Relaxed structures from a DFT study of F at the coincidence interface of Ir(111) with Ti-terminated TiN(111)

They can include metastable forms and reference structures, such as a clean host or a free molecule. Learned potentials proposed many of the starting structures, and made any amorphous part.

A slab (FIr96N39Ti52, net moment 7.3 μB), relaxed in r2SCAN with the first 42 atoms held:
188
Lattice="10.8748 0 0 -5.4374 9.4178 0 0 0 33.45" pbc="T T F"
N 9.21 0.513 12.511
N 1.273 1.18 12.511
N 4.221 1.892 12.548
N 7.12 2.71 12.548
N -0.82 3.412 12.482
N 2.065 4.091 12.491
N 4.962 4.812 12.548
N -2.931 5.579 12.491
N -0.003 6.277 12.458
N 2.887 7.002 12.482
N 5.82 7.72 12.511
N -2.076 8.417 12.482
N 0.857 9.162 12.491
Ti 2.953 0.66 13.664
Ti 5.983 1.402 13.664
Ti 8.821 2.228 13.664
Ti 0.802 2.857 13.676
Ti 3.657 3.531 13.664
Ti 6.663 4.481 13.664
Ti -1.256 5.127 13.667
Ti 1.619 5.767 13.667
Ti 4.529 6.525 13.664
Ti -3.367 7.29 13.676
Ti -0.372 7.937 13.667
Ti 2.556 8.684 13.676
Ti 5.435 9.417 13.651
Ir -0.034 1.551 15.805
Ir -1.351 3.859 15.848
Ir -0.003 6.277 15.814
Ir 2.764 6.319 15.848
Ir 4.106 8.614 15.805
Ir -4.081 8.667 15.805
Ir -1.423 8.653 15.848
Ir 8.103 1.493 15.865
Ir 2.675 1.649 15.865
Ir 1.406 3.979 15.853
Ir -2.698 6.206 15.853
Ir 5.525 6.271 15.865
Ir 1.283 8.647 15.853
Ir 5.364 1.596 15.988
Ir 6.804 3.847 15.988
Ir 4.135 3.97 15.988
F -0.423 1.69 5.169
Ti -0.014 0.039 6.466
Ti 2.933 0.721 6.513
Ti 5.878 1.455 6.512
Ti 8.818 2.162 6.47
Ti 0.805 2.867 6.469
Ti 3.742 3.612 6.51
Ti 6.704 4.332 6.509
Ti -1.26 5.077 6.512
Ti 1.664 5.77 6.506
Ti 4.6 6.54 6.504
Ti -3.369 7.263 6.505
Ti -0.424 7.969 6.505
Ti 2.5 8.687 6.512
N 4.605 0.245 7.611
N 7.534 0.972 7.613
N 2.504 2.41 7.612
N 5.434 3.14 7.612
N 8.364 3.859 7.612
N 0.414 4.577 7.609
N 3.345 5.309 7.608
N 6.265 6.033 7.607
N -1.685 6.764 7.606
N 1.252 7.48 7.606
N 4.179 8.216 7.608
N -3.775 8.938 7.609
N -0.419 1.69 7.683
Ti 9.191 0.475 8.822
Ti 1.267 1.203 8.823
Ti 4.191 1.928 8.829
Ti 7.111 2.661 8.826
Ti -0.847 3.393 8.825
Ti 2.085 4.094 8.815
Ti 5.013 4.825 8.823
Ti -2.937 5.563 8.817
Ti -0.005 6.281 8.811
Ti 2.92 6.993 8.819
Ti 5.846 7.73 8.813
Ti -2.087 8.453 8.819
Ti 0.837 9.173 8.817
N 2.932 0.717 10.067
N 5.858 1.454 10.074
N 8.784 2.179 10.066
N 0.84 2.892 10.06
N 3.763 3.615 10.073
N 6.683 4.347 10.073
N -1.261 5.072 10.055
N 1.67 5.791 10.053
N 4.589 6.518 10.064
N -3.359 7.24 10.058
N -0.421 7.968 10.054
N 2.506 8.698 10.06
N 5.434 9.417 10.064
Ti 4.612 0.234 11.318
Ti 7.542 0.98 11.314
Ti -0.409 1.695 11.295
Ti 2.51 2.393 11.314
Ti 8.358 3.878 11.32
Ti 0.426 4.586 11.31
Ti 3.331 5.302 11.318
Ti 6.25 6.042 11.312
Ti -1.681 6.752 11.309
Ti 1.25 7.492 11.309
Ti 4.169 8.215 11.299
Ti -3.769 8.916 11.298
Ti 5.433 3.139 11.352
Ir 1.344 0.803 18.116
Ir 9.502 0.763 18.116
Ir 0.006 3.153 18.119
Ir -1.343 5.479 18.136
Ir 1.357 5.517 18.136
Ir -2.714 7.833 18.12
Ir -0.025 7.837 18.136
Ir 2.699 7.848 18.119
Ir 5.457 7.848 18.116
Ir 4.033 0.783 18.156
Ir 6.756 0.76 18.152
Ir 5.434 3.138 18.194
Ir 8.176 3.103 18.156
Ir 2.713 3.184 18.151
Ir 4.094 5.53 18.156
Ir 6.833 5.472 18.152
Ir 8.152 0 20.344
Ir -1.349 2.341 20.346
Ir 1.36 2.354 20.344
Ir 0.008 4.705 20.345
Ir -1.369 7.055 20.345
Ir 1.354 7.072 20.346
Ir 4.08 7.079 20.346
Ir 6.795 7.06 20.344
Ir -2.737 9.412 20.346
Ir 5.435 9.417 20.334
Ir 6.797 2.344 20.365
Ir 4.067 2.356 20.365
Ir -2.708 4.693 20.355
Ir 2.723 4.726 20.355
Ir 5.442 4.714 20.365
Ir -0.021 9.413 20.355
Ir -0.001 1.566 22.578
Ir 2.713 1.565 22.579
Ir 5.435 1.566 22.579
Ir 8.158 1.566 22.579
Ir -1.359 3.92 22.572
Ir 1.357 3.922 22.572
Ir 4.074 3.924 22.579
Ir 6.797 3.923 22.579
Ir -2.721 6.278 22.572
Ir -0.002 6.277 22.566
Ir 2.717 6.28 22.572
Ir 5.435 6.282 22.579
Ir -4.083 8.632 22.578
Ir -1.365 8.63 22.572
Ir 1.358 8.632 22.572
Ir 4.077 8.634 22.578
Ir 1.357 0.782 24.788
Ir 4.075 0.782 24.784
Ir 6.795 0.782 24.784
Ir 9.515 0.783 24.788
Ir 0 3.138 24.784
Ir 2.717 3.138 24.784
Ir 5.436 3.138 24.785
Ir 8.157 3.137 24.785
Ir -1.359 5.491 24.781
Ir 1.357 5.494 24.781
Ir 4.076 5.495 24.785
Ir 6.796 5.492 24.784
Ir -2.721 7.844 24.784
Ir -0.004 7.845 24.781
Ir 2.715 7.848 24.785
Ir 5.435 7.847 24.788
Ir 8.154 0 26.958
Ir -1.359 2.353 26.957
Ir 1.361 2.352 26.958
Ir 4.077 2.352 26.956
Ir 6.796 2.353 26.956
Ir 0.001 4.707 26.954
Ir 2.719 4.708 26.955
Ir 5.436 4.707 26.956
Ir 8.156 4.706 26.955
Ir -1.361 7.06 26.954
Ir 1.358 7.063 26.954
Ir 4.076 7.063 26.957
Ir 6.795 7.06 26.957
Ir -2.72 9.414 26.957
Ir -0.002 9.416 26.954
Ir 5.436 9.416 26.96

A slab (FIr96N39Ti52, net moment 8.3 μB), relaxed in r2SCAN with the first 42 atoms held:
188
Lattice="10.8748 0 0 -5.4374 9.4178 0 0 0 33.45" pbc="T T F"
N 9.21 0.513 12.511
N 1.273 1.18 12.511
N 4.221 1.892 12.548
N 7.12 2.71 12.548
N -0.82 3.412 12.482
N 2.065 4.091 12.491
N 4.962 4.812 12.548
N -2.931 5.579 12.491
N -0.003 6.277 12.458
N 2.887 7.002 12.482
N 5.82 7.72 12.511
N -2.076 8.417 12.482
N 0.857 9.162 12.491
Ti 2.953 0.66 13.664
Ti 5.983 1.402 13.664
Ti 8.821 2.228 13.664
Ti 0.802 2.857 13.676
Ti 3.657 3.531 13.664
Ti 6.663 4.481 13.664
Ti -1.256 5.127 13.667
Ti 1.619 5.767 13.667
Ti 4.529 6.525 13.664
Ti -3.367 7.29 13.676
Ti -0.372 7.937 13.667
Ti 2.556 8.684 13.676
Ti 5.435 9.417 13.651
Ir -0.034 1.551 15.805
Ir -1.351 3.859 15.848
Ir -0.003 6.277 15.814
Ir 2.764 6.319 15.848
Ir 4.106 8.614 15.805
Ir -4.081 8.667 15.805
Ir -1.423 8.653 15.848
Ir 8.103 1.493 15.865
Ir 2.675 1.649 15.865
Ir 1.406 3.979 15.853
Ir -2.698 6.206 15.853
Ir 5.525 6.271 15.865
Ir 1.283 8.647 15.853
Ir 5.364 1.596 15.988
Ir 6.804 3.847 15.988
Ir 4.135 3.97 15.988
Ti 2.924 0.724 6.503
Ti 5.852 1.449 6.509
Ti 8.779 2.172 6.503
Ti 0.834 2.896 6.502
Ti 3.762 3.621 6.509
Ti 6.687 4.344 6.509
Ti -1.259 5.067 6.503
Ti 1.672 5.795 6.503
Ti 4.598 6.518 6.503
Ti -3.351 7.243 6.502
Ti -0.424 7.97 6.503
Ti 2.506 8.693 6.502
Ti 5.434 9.417 6.5
N 4.599 0.241 7.615
N 7.526 0.969 7.614
N -0.419 1.69 7.61
N 2.51 2.411 7.615
N 5.434 3.138 7.619
N 8.36 3.863 7.615
N 0.416 4.585 7.61
N 3.343 5.31 7.615
N 6.267 6.034 7.615
N -1.678 6.76 7.61
N 1.252 7.486 7.61
N 4.178 8.21 7.61
N -3.768 8.931 7.61
Ti 9.199 0.485 8.817
Ti 1.255 1.204 8.817
Ti 4.185 1.93 8.829
Ti 7.106 2.66 8.829
Ti -0.842 3.381 8.82
Ti 2.087 4.098 8.818
Ti 5.013 4.824 8.829
Ti -2.935 5.556 8.818
Ti -0.003 6.277 8.812
Ti 2.925 6.998 8.82
Ti 5.85 7.725 8.817
Ti -2.091 8.452 8.82
Ti 0.839 9.177 8.818
N 2.929 0.716 10.066
N 5.856 1.452 10.076
N 8.784 2.179 10.066
N 0.84 2.892 10.06
N 3.763 3.615 10.076
N 6.683 4.346 10.075
N -1.259 5.07 10.055
N 1.67 5.793 10.055
N 4.589 6.518 10.066
N -3.356 7.239 10.06
N -0.421 7.968 10.055
N 2.506 8.7 10.06
N 5.434 9.416 10.063
Ti 4.613 0.233 11.319
Ti 7.543 0.978 11.312
Ti -0.409 1.695 11.297
Ti 2.509 2.392 11.312
Ti 8.36 3.878 11.319
Ti 0.423 4.585 11.309
Ti 3.33 5.301 11.318
Ti 6.251 6.043 11.312
Ti -1.68 6.753 11.309
Ti 1.249 7.491 11.309
Ti 4.168 8.217 11.297
Ti -3.768 8.919 11.297
Ti 5.434 3.138 11.352
Ir 1.344 0.803 18.115
Ir 9.502 0.763 18.114
Ir 0.006 3.153 18.117
Ir -1.342 5.479 18.134
Ir 1.357 5.517 18.134
Ir -2.714 7.832 18.117
Ir -0.025 7.837 18.135
Ir 2.699 7.848 18.117
Ir 5.457 7.848 18.114
Ir 4.032 0.781 18.155
Ir 6.757 0.758 18.151
Ir 5.434 3.138 18.199
Ir 8.178 3.102 18.155
Ir 2.712 3.183 18.15
Ir 4.093 5.532 18.155
Ir 6.834 5.474 18.151
Ir 8.153 0 20.344
Ir -1.348 2.34 20.346
Ir 1.358 2.353 20.344
Ir 0.008 4.704 20.343
Ir -1.37 7.055 20.343
Ir 1.354 7.073 20.343
Ir 4.08 7.08 20.346
Ir 6.794 7.061 20.344
Ir -2.739 9.411 20.346
Ir 5.435 9.416 20.336
Ir 6.796 2.344 20.363
Ir 4.067 2.357 20.363
Ir -2.709 4.692 20.352
Ir 2.724 4.726 20.353
Ir 5.442 4.714 20.363
Ir -0.022 9.414 20.353
Ir -0.001 1.564 22.581
Ir 2.715 1.567 22.573
Ir 5.435 1.563 22.583
Ir 8.156 1.567 22.573
Ir -1.359 3.919 22.569
Ir 1.356 3.92 22.568
Ir 4.072 3.926 22.583
Ir 6.799 3.924 22.582
Ir -2.723 6.278 22.568
Ir -0.002 6.277 22.561
Ir 2.718 6.281 22.569
Ir 5.435 6.279 22.572
Ir -4.085 8.633 22.582
Ir -1.366 8.631 22.569
Ir 1.359 8.633 22.568
Ir 4.079 8.635 22.581
Ir 1.343 0.775 24.816
Ir 4.07 0.782 24.776
Ir 6.798 0.783 24.776
Ir 9.527 0.776 24.815
Ir 0 3.136 24.78
Ir 2.714 3.135 24.776
Ir 5.435 3.138 24.777
Ir 8.158 3.133 24.776
Ir -1.359 5.491 24.773
Ir 1.357 5.494 24.773
Ir 4.078 5.498 24.776
Ir 6.792 5.496 24.776
Ir -2.723 7.845 24.78
Ir -0.004 7.845 24.773
Ir 2.717 7.849 24.78
Ir 5.435 7.863 24.815
Ir 5.434 -0.001 26.95
Ir -1.37 2.378 26.949
Ir 1.37 2.377 26.949
Ir 4.077 2.353 26.95
Ir 6.793 2.354 26.949
Ir 0.001 4.71 26.949
Ir 2.719 4.707 26.95
Ir 5.435 4.706 26.95
Ir 8.154 4.706 26.95
Ir -4.064 7.039 26.948
Ir 4.06 7.042 26.949
Ir -1.359 7.059 26.949
Ir 1.355 7.062 26.949
Ir -2.694 9.41 26.949
Ir 2.689 9.416 26.949
Ir 5.436 9.416 27.024
F 10.868 0 28.968
